Relaxed crystal structures

Cd4Te3Se (Pmm2), relaxed in r2SCANh:
{"group": "Pmm2", "cell": {"a": 4.556, "b": 9.119, "c": 6.424}, "sites": [["Cd", "1a", 0, 0, 0], ["Cd", "1b", 0, 0.5, 0.0328], ["Cd", "2h", 0.5, 0.2619, 0.4992], ["Te", "1c", 0.5, 0, 0.2592], ["Te", "2g", 0, 0.2576, 0.7584], ["Se", "1d", 0.5, 0.5, 0.2573]]}

Cu2CdGeSe4 (I-42m), no spin, relaxed in r2SCAN+rVV10:
{"group": "I-42m", "cell": {"a": 5.75, "c": 11.011}, "sites": [["Cd", "2a", 0, 0, 0], ["Ge", "2b", 0, 0, 0.5], ["Cu", "4d", 0, 0.5, 0.25], ["Se", "8i", 0.2691, 0.2691, 0.1356]]}
